Relaxed structures from a DFT study of these cases:
- a large monolayer island on the Al-ended (100) surface of NiAl (Pm-3m); unreconstructed
- the step along [010] on the Al-ended (100) surface of NiAl (Pm-3m); unreconstructed, one layer high
- the step along [011] on the Al-ended (100) surface of NiAl (Pm-3m); unreconstructed, one layer high

They can include metastable forms, forms that only their symmetry keeps from distorting, and reference structures, such as a clean host or a free molecule. Many lattices were held, and may come from another functional.

A slab (27 Al and 24 Ni atoms), relaxed in PBEsol:
51
Lattice="2.8629 0 0 0 11.804 0 0 0 30.1" pbc="T T F"
Al 1.431 5.111 6.091
Al 1.431 7.949 6.742
Ni 0 3.566 7.185
Al 1.431 10.736 7.456
Ni 0 6.275 7.736
Al 1.431 1.786 7.981
Ni 0 9.008 8.395
Al 1.431 4.548 8.858
Ni 0 0.064 9.042
Al 1.431 7.297 9.52
Ni 0 2.769 9.833
Al 1.431 10.079 10.167
Ni 0 5.568 10.596
Al 1.431 1.028 10.838
Ni 0 8.344 11.256
Al 1.431 3.804 11.578
Ni 0 11.106 11.911
Al 1.431 6.608 12.305
Ni 0 2.058 12.593
Al 1.431 9.386 12.977
Ni 0 4.852 13.31
Al 1.431 0.342 13.651
Ni 0 7.655 14.023
Al 1.431 3.11 14.339
Ni 0 10.424 14.708
Al 1.431 5.902 15.05
Ni 0 1.38 15.392
Al 1.431 8.694 15.761
Ni 0 4.149 16.077
Al 1.431 11.462 16.449
Ni 0 6.952 16.79
Al 1.431 2.418 17.123
Ni 0 9.746 17.507
Al 1.431 5.196 17.795
Ni 0 0.698 18.189
Al 1.431 8 18.522
Ni 0 3.46 18.844
Al 1.431 10.776 19.262
Ni 0 6.237 19.504
Al 1.431 1.725 19.933
Ni 0 9.035 20.267
Al 1.431 4.507 20.58
Ni 0 11.74 21.058
Al 1.431 7.256 21.242
Ni 0 2.796 21.705
Al 1.431 10.018 22.119
Ni 0 5.529 22.364
Al 1.431 1.068 22.644
Ni 0 8.238 22.915
Al 1.431 3.855 23.358
Al 1.431 6.693 24.009

A slab (20 Al and 17 Ni atoms), relaxed in PBEsol:
37
Lattice="2.8629 0 0 0 11.804 0 0 0 25.2" pbc="T T F"
Al 1.431 3.02 6.072
Al 1.431 5.859 6.725
Ni 0 1.47 7.16
Al 1.431 8.654 7.452
Ni 0 4.184 7.714
Al 1.431 11.501 7.969
Ni 0 6.922 8.375
Al 1.431 2.453 8.835
Ni 0 9.786 9.04
Al 1.431 5.207 9.493
Ni 0 0.676 9.826
Al 1.431 7.992 10.153
Ni 0 3.474 10.57
Al 1.431 10.752 10.837
Ni 0 6.248 11.232
Al 1.431 1.723 11.565
Ni 0 9.026 11.906
Al 1.431 4.513 12.269
Ni 0 0 12.6
Al 1.431 7.291 12.931
Ni 0 2.778 13.294
Al 1.431 10.081 13.635
Ni 0 5.556 13.968
Al 1.431 1.052 14.363
Ni 0 8.33 14.63
Al 1.431 3.812 15.047
Ni 0 11.128 15.374
Al 1.431 6.597 15.707
Ni 0 2.018 16.16
Al 1.431 9.351 16.365
Ni 0 4.882 16.825
Al 1.431 0.303 17.231
Ni 0 7.62 17.486
Al 1.431 3.151 17.748
Ni 0 10.334 18.04
Al 1.431 5.945 18.475
Al 1.431 8.784 19.128

A slab (28 Al and 23 Ni atoms), relaxed in PBEsol:
51
Lattice="2.8629 0 0 0 11.804 0 0 0 30.7" pbc="T T F"
Al 1.431 2.979 6.306
Al 1.431 6.402 6.679
Al 1.431 9.377 7.41
Ni 0 4.689 7.594
Al 1.431 0.575 7.932
Ni 0 7.601 8.27
Al 1.431 3.139 8.909
Ni 0 10.606 8.923
Al 1.431 5.873 9.406
Ni 0 1.382 9.865
Al 1.431 8.715 10.064
Ni 0 4.187 10.58
Al 1.431 11.436 10.801
Ni 0 6.972 11.142
Al 1.431 2.42 11.588
Ni 0 9.701 11.856
Al 1.431 5.243 12.242
Ni 0 0.657 12.577
Al 1.431 7.989 12.899
Ni 0 3.491 13.296
Al 1.431 10.742 13.611
Ni 0 6.267 13.956
Al 1.431 1.731 14.313
Ni 0 9.006 14.66
Al 1.431 4.526 15.008
Ni 0 0 15.35
Al 1.431 7.278 15.692
Ni 0 2.798 16.04
Al 1.431 10.073 16.387
Ni 0 5.537 16.744
Al 1.431 1.062 17.089
Ni 0 8.314 17.404
Al 1.431 3.815 17.801
Ni 0 11.147 18.123
Al 1.431 6.562 18.458
Ni 0 2.103 18.844
Al 1.431 9.384 19.112
Ni 0 4.832 19.558
Al 1.431 0.368 19.899
Ni 0 7.617 20.12
Al 1.431 3.089 20.636
Ni 0 10.422 20.835
Al 1.431 5.931 21.294
Ni 0 1.198 21.777
Al 1.431 8.665 21.791
Ni 0 4.203 22.43
Al 1.431 11.229 22.768
Ni 0 7.115 23.106
Al 1.431 2.427 23.29
Al 1.431 5.402 24.021
Al 1.431 8.825 24.394

A slab (21 Al and 16 Ni atoms), relaxed in PBEsol:
37
Lattice="2.8629 0 0 0 11.804 0 0 0 25.9" pbc="T T F"
Al 1.431 0.912 6.348
Al 1.431 4.297 6.688
Al 1.431 7.282 7.408
Ni 0 2.61 7.643
Al 1.431 10.317 7.96
Ni 0 5.502 8.265
Ni 0 8.526 8.902
Al 1.431 1.066 8.96
Al 1.431 3.795 9.441
Ni 0 11.099 9.908
Al 1.431 6.617 10.056
Ni 0 2.123 10.646
Al 1.431 9.328 10.793
Ni 0 4.898 11.181
Al 1.431 0.35 11.625
Ni 0 7.583 11.851
Al 1.431 3.19 12.308
Ni 0 10.347 12.558
Al 1.431 5.902 12.95
Ni 0 1.457 13.342
Al 1.431 8.614 13.592
Ni 0 4.221 14.049
Al 1.431 11.454 14.275
Ni 0 6.906 14.719
Al 1.431 2.476 15.107
Ni 0 9.681 15.254
Al 1.431 5.187 15.844
Ni 0 0.705 15.992
Al 1.431 8.009 16.459
Al 1.431 10.738 16.94
Ni 0 3.278 16.998
Ni 0 6.302 17.635
Al 1.431 1.487 17.94
Ni 0 9.194 18.257
Al 1.431 4.522 18.492
Al 1.431 7.507 19.212
Al 1.431 10.892 19.552

A slab (33 Al and 29 Ni atoms), relaxed in PBEsol:
62
Lattice="2.8629 0 0 0 14.598 0 0 0 30" pbc="T T F"
Al 1.431 6.136 6.095
Al 1.431 8.981 6.617
Ni 0 4.632 7.244
Al 1.431 11.782 7.194
Ni 0 7.361 7.695
Al 1.431 14.589 7.717
Al 1.431 2.873 8.104
Ni 0 10.11 8.225
Ni 0 12.936 8.78
Al 1.431 5.671 8.881
Ni 0 1.195 9.245
Al 1.431 8.446 9.427
Ni 0 3.916 9.911
Al 1.431 11.245 9.958
Al 1.431 14.069 10.482
Ni 0 6.758 10.574
Al 1.431 2.235 11.009
Ni 0 9.57 11.11
Al 1.431 5.033 11.622
Ni 0 12.375 11.64
Ni 0 0.567 12.183
Al 1.431 7.879 12.233
Ni 0 3.34 12.718
Al 1.431 10.691 12.774
Ni 0 6.165 13.309
Al 1.431 13.488 13.316
Al 1.431 1.68 13.864
Ni 0 9.011 13.906
Al 1.431 4.469 14.412
Ni 0 11.806 14.444
Ni 0 0 15
Al 1.431 7.299 15
Ni 0 2.792 15.556
Al 1.431 10.129 15.588
Ni 0 5.587 16.094
Al 1.431 12.918 16.136
Al 1.431 1.11 16.684
Ni 0 8.433 16.691
Al 1.431 3.907 17.226
Ni 0 11.258 17.282
Al 1.431 6.719 17.767
Ni 0 14.031 17.817
Ni 0 2.223 18.36
Al 1.431 9.565 18.378
Ni 0 5.028 18.89
Al 1.431 12.363 18.991
Ni 0 7.84 19.426
Al 1.431 0.529 19.518
Al 1.431 3.353 20.042
Ni 0 10.682 20.089
Al 1.431 6.152 20.573
Ni 0 13.403 20.755
Al 1.431 8.927 21.119
Ni 0 1.662 21.22
Ni 0 4.488 21.775
Al 1.431 11.725 21.896
Al 1.431 0.009 22.283
Ni 0 7.237 22.305
Al 1.431 2.816 22.806
Ni 0 9.966 22.756
Al 1.431 5.617 23.383
Al 1.431 8.462 23.905

A slab (25 Al and 21 Ni atoms), relaxed in PBEsol:
46
Lattice="2.8629 0 0 0 14.598 0 0 0 25.5" pbc="T T F"
Al 1.431 2.727 6.087
Al 1.431 5.591 6.587
Al 1.431 8.397 7.175
Ni 0 1.233 7.255
Ni 0 3.975 7.667
Al 1.431 11.229 7.733
Al 1.431 14.089 8.143
Ni 0 6.722 8.196
Ni 0 9.55 8.746
Al 1.431 2.295 8.877
Ni 0 12.408 9.29
Al 1.431 5.066 9.401
Ni 0 0.561 9.939
Al 1.431 7.859 9.934
Al 1.431 10.679 10.478
Ni 0 3.393 10.563
Al 1.431 13.475 11.035
Ni 0 6.177 11.09
Al 1.431 1.678 11.638
Ni 0 8.977 11.626
Al 1.431 4.498 12.222
Ni 0 11.793 12.179
Ni 0 0 12.75
Al 1.431 7.299 12.75
Ni 0 2.805 13.321
Al 1.431 10.1 13.278
Ni 0 5.621 13.874
Al 1.431 12.92 13.862
Ni 0 8.421 14.41
Al 1.431 1.123 14.465
Ni 0 11.205 14.937
Al 1.431 3.919 15.022
Al 1.431 6.739 15.566
Ni 0 14.037 15.561
Al 1.431 9.532 16.099
Ni 0 2.19 16.21
Al 1.431 12.303 16.623
Ni 0 5.047 16.754
Ni 0 7.876 17.304
Al 1.431 0.509 17.357
Al 1.431 3.369 17.767
Ni 0 10.623 17.833
Ni 0 13.365 18.245
Al 1.431 6.201 18.325
Al 1.431 9.007 18.913
Al 1.431 11.871 19.413

A slab (34 Al and 28 Ni atoms), relaxed in PBEsol:
62
Lattice="2.8629 0 0 0 14.598 0 0 0 30.5" pbc="T T F"
Al 1.431 4.012 6.361
Al 1.431 7.41 6.57
Al 1.431 10.366 7.158
Ni 0 5.765 7.592
Al 1.431 13.271 7.706
Al 1.431 1.669 8.087
Ni 0 8.661 8.125
Ni 0 11.58 8.711
Al 1.431 4.251 8.955
Ni 0 14.541 9.158
Al 1.431 6.995 9.335
Al 1.431 9.838 9.875
Ni 0 2.534 9.992
Al 1.431 12.707 10.426
Ni 0 5.363 10.58
Al 1.431 0.834 11.017
Ni 0 8.151 11.019
Ni 0 10.979 11.564
Al 1.431 3.646 11.664
Al 1.431 6.491 12.195
Ni 0 13.748 12.168
Ni 0 1.936 12.741
Al 1.431 9.286 12.697
Ni 0 4.789 13.318
Al 1.431 12.068 13.275
Ni 0 7.606 13.849
Al 1.431 0.266 13.85
Al 1.431 3.092 14.417
Ni 0 10.379 14.402
Al 1.431 5.904 14.977
Ni 0 13.184 14.985
Ni 0 1.414 15.515
Al 1.431 8.694 15.523
Ni 0 4.219 16.098
Al 1.431 11.506 16.083
Al 1.431 14.332 16.65
Ni 0 6.992 16.651
Al 1.431 2.53 17.225
Ni 0 9.808 17.182
Al 1.431 5.312 17.803
Ni 0 12.662 17.759
Ni 0 0.85 18.332
Al 1.431 8.107 18.305
Al 1.431 10.952 18.836
Ni 0 3.619 18.936
Ni 0 6.447 19.481
Al 1.431 13.764 19.483
Ni 0 9.235 19.92
Al 1.431 1.891 20.074
Ni 0 12.064 20.508
Al 1.431 4.76 20.625
Al 1.431 7.603 21.165
Ni 0 0.057 21.342
Al 1.431 10.347 21.545
Ni 0 3.018 21.789
Ni 0 5.937 22.375
Al 1.431 12.929 22.413
Al 1.431 1.327 22.794
Ni 0 8.833 22.908
Al 1.431 4.232 23.342
Al 1.431 7.188 23.93
Al 1.431 10.586 24.139

A slab (26 Al and 20 Ni atoms), relaxed in PBEsol:
46
Lattice="2.8629 0 0 0 14.598 0 0 0 26" pbc="T T F"
Al 1.431 0.637 6.368
Al 1.431 4.007 6.556
Al 1.431 6.95 7.121
Ni 0 2.382 7.595
Al 1.431 9.885 7.663
Ni 0 5.25 8.107
Al 1.431 12.892 8.081
Ni 0 8.192 8.642
Al 1.431 0.879 8.968
Ni 0 11.145 9.118
Al 1.431 3.624 9.346
Al 1.431 6.467 9.85
Ni 0 13.75 9.991
Al 1.431 9.304 10.38
Ni 0 2.008 10.598
Ni 0 4.815 11.036
Al 1.431 12.025 10.977
Ni 0 7.6 11.553
Al 1.431 0.282 11.659
Ni 0 10.321 12.136
Al 1.431 3.153 12.207
Al 1.431 5.933 12.719
Ni 0 13.126 12.685
Ni 0 1.472 13.315
Al 1.431 8.665 13.281
Al 1.431 11.445 13.793
Ni 0 4.277 13.864
Al 1.431 14.316 14.341
Ni 0 6.998 14.447
Al 1.431 2.573 15.023
Ni 0 9.783 14.964
Ni 0 12.59 15.402
Al 1.431 5.294 15.62
Ni 0 0.848 16.009
Al 1.431 8.131 16.15
Al 1.431 10.974 16.654
Ni 0 3.453 16.882
Al 1.431 13.719 17.032
Ni 0 6.406 17.358
Al 1.431 1.706 17.919
Ni 0 9.348 17.893
Al 1.431 4.713 18.337
Ni 0 12.216 18.405
Al 1.431 7.648 18.879
Al 1.431 10.591 19.444
Al 1.431 13.961 19.632

A slab (13 Al and 13 Ni atoms), relaxed in PBEsol:
26
Lattice="4.0488 0 0 0 4.9587 0 0 0 26" pbc="T T F"
Al 0 2.504 6.038
Ni 0 0.078 6.202
Al 2.024 4.133 7.05
Ni 2.024 1.632 7.144
Ni 0 3.319 8.348
Al 0 0.845 8.391
Al 2.024 2.465 9.478
Ni 2.024 4.928 9.485
Ni 0 1.673 10.688
Al 0 4.14 10.673
Al 2.024 0.824 11.825
Ni 2.024 3.305 11.82
Ni 0 0 13
Al 0 2.479 13
Ni 2.024 1.654 14.18
Al 2.024 4.135 14.175
Al 0 0.819 15.327
Ni 0 3.286 15.312
Ni 2.024 0.031 16.515
Al 2.024 2.494 16.522
Al 0 4.114 17.609
Ni 0 1.64 17.652
Ni 2.024 3.327 18.856
Al 2.024 0.826 18.95
Ni 0 4.88 19.798
Al 0 2.454 19.962

A slab (9 Al and 9 Ni atoms), relaxed in PBEsol:
18
Lattice="4.0488 0 0 0 4.9587 0 0 0 21.4" pbc="T T F"
Al 0 0.866 6.054
Ni 0 3.398 6.222
Al 2.024 2.495 7.079
Ni 2.024 4.955 7.175
Ni 0 1.672 8.366
Al 0 4.154 8.412
Al 2.024 0.823 9.518
Ni 2.024 3.288 9.534
Ni 0 0 10.7
Al 0 2.479 10.7
Ni 2.024 1.671 11.866
Al 2.024 4.136 11.882
Al 0 0.804 12.988
Ni 0 3.286 13.034
Ni 2.024 0.004 14.225
Al 2.024 2.463 14.321
Ni 0 1.561 15.178
Al 0 4.093 15.346

A slab (14 Al and 12 Ni atoms), relaxed in PBEsol:
26
Lattice="4.0488 0 0 0 4.9587 0 0 0 27.2" pbc="T T F"
Al 1.012 1.456 6.13
Al 3.037 3.441 7.114
Ni 3.037 0.973 7.179
Ni 1.012 2.481 8.345
Al 1.012 4.94 8.358
Al 3.037 1.658 9.517
Ni 3.037 4.122 9.498
Ni 1.012 0.825 10.698
Al 1.012 3.303 10.679
Al 3.037 4.949 11.841
Ni 3.037 2.469 11.866
Al 1.012 1.651 13.019
Ni 1.012 4.132 13.012
Ni 3.037 0.826 14.188
Al 3.037 3.307 14.181
Ni 1.012 2.489 15.334
Al 1.012 0.009 15.359
Al 3.037 1.656 16.521
Ni 3.037 4.133 16.502
Ni 1.012 0.836 17.702
Al 1.012 3.301 17.683
Al 3.037 0.018 18.842
Ni 3.037 2.478 18.855
Ni 1.012 3.986 20.021
Al 1.012 1.518 20.086
Al 3.037 3.503 21.07

A slab (10 Al and 8 Ni atoms), relaxed in PBEsol:
18
Lattice="4.0488 0 0 0 4.9587 0 0 0 22.5" pbc="T T F"
Al 1.012 4.84 6.149
Al 3.037 1.801 7.098
Ni 3.037 4.289 7.167
Al 1.012 3.294 8.329
Ni 1.012 0.842 8.374
Al 3.037 0 9.496
Ni 3.037 2.463 9.489
Al 1.012 1.667 10.682
Ni 1.012 4.146 10.673
Ni 3.037 0.813 11.827
Al 3.037 3.292 11.818
Al 1.012 0 13.004
Ni 1.012 2.496 13.011
Ni 3.037 4.116 14.126
Al 3.037 1.665 14.171
Ni 1.012 0.669 15.333
Al 1.012 3.157 15.402
Al 3.037 0.119 16.351

A slab (15 Al and 11 Ni atoms), relaxed in PBEsol:
26
Lattice="4.0488 0 0 0 4.9587 0 0 0 28.4" pbc="T T F"
Al 2.024 0.883 6.252
Al 0 2.484 7.193
Al 2.024 4.154 8.332
Ni 2.024 1.717 8.476
Al 0 0.779 9.47
Ni 0 3.27 9.512
Al 2.024 2.494 10.742
Ni 2.024 4.955 10.69
Ni 0 1.643 11.831
Al 0 4.131 11.864
Al 2.024 0.832 13.031
Ni 2.024 3.323 13.038
Ni 0 0 14.2
Al 0 2.479 14.2
Ni 2.024 1.635 15.362
Al 2.024 4.127 15.369
Al 0 0.827 16.536
Ni 0 3.315 16.569
Ni 2.024 0.004 17.71
Al 2.024 2.464 17.658
Ni 0 1.689 18.888
Al 0 4.18 18.93
Ni 2.024 3.242 19.924
Al 2.024 0.805 20.068
Al 0 2.475 21.207
Al 2.024 4.076 22.148

A slab (11 Al and 7 Ni atoms), relaxed in PBEsol:
18
Lattice="4.0488 0 0 0 4.9587 0 0 0 23.7" pbc="T T F"
Al 2.024 4.157 6.218
Al 0 0.812 7.191
Al 2.024 2.501 8.321
Ni 2.024 0.07 8.441
Ni 0 1.615 9.518
Al 0 4.091 9.467
Al 2.024 0.833 10.723
Ni 2.024 3.289 10.662
Ni 0 0 11.85
Al 0 2.479 11.85
Ni 2.024 1.67 13.038
Al 2.024 4.126 12.977
Al 0 0.868 14.233
Ni 0 3.343 14.182
Ni 2.024 4.889 15.259
Al 2.024 2.457 15.379
Al 0 4.146 16.509
Al 2.024 0.802 17.482

A slab (19 Al and 18 Ni atoms), relaxed in PBEsol:
37
Lattice="4.0488 0 0 2.0244 6.7141 0 0 0 27.5" pbc="T T F"
Al 1.012 0.284 6.088
Ni 3.037 4.664 6.587
Al 3.037 2.174 6.793
Ni 5.061 6.436 7.217
Al 5.061 3.973 7.589
Ni 1.012 1.528 8.159
Al 3.037 5.808 8.623
Ni 3.037 3.351 8.965
Al 3.037 0.905 9.417
Ni 5.061 5.169 9.873
Al 1.012 2.743 10.281
Ni 1.012 0.298 10.754
Al 3.037 4.555 11.153
Ni 3.037 2.117 11.591
Al 5.061 6.399 12.023
Ni 5.061 3.954 12.453
Al 1.012 1.528 12.894
Ni 3.037 5.8 13.299
Al 3.037 3.357 13.75
Ni 3.037 0.914 14.201
Al 5.061 5.186 14.606
Ni 1.012 2.76 15.047
Al 1.012 0.315 15.477
Ni 3.037 4.597 15.909
Al 3.037 2.159 16.347
Ni 5.061 6.416 16.746
Al 5.061 3.971 17.219
Ni 1.012 1.545 17.627
Al 3.037 5.809 18.083
Ni 3.037 3.363 18.535
Al 3.037 0.906 18.877
Ni 5.061 5.186 19.341
Al 1.012 2.741 19.911
Ni 1.012 0.278 20.283
Al 3.037 4.54 20.707
Ni 3.037 2.05 20.913
Al 5.061 6.43 21.412
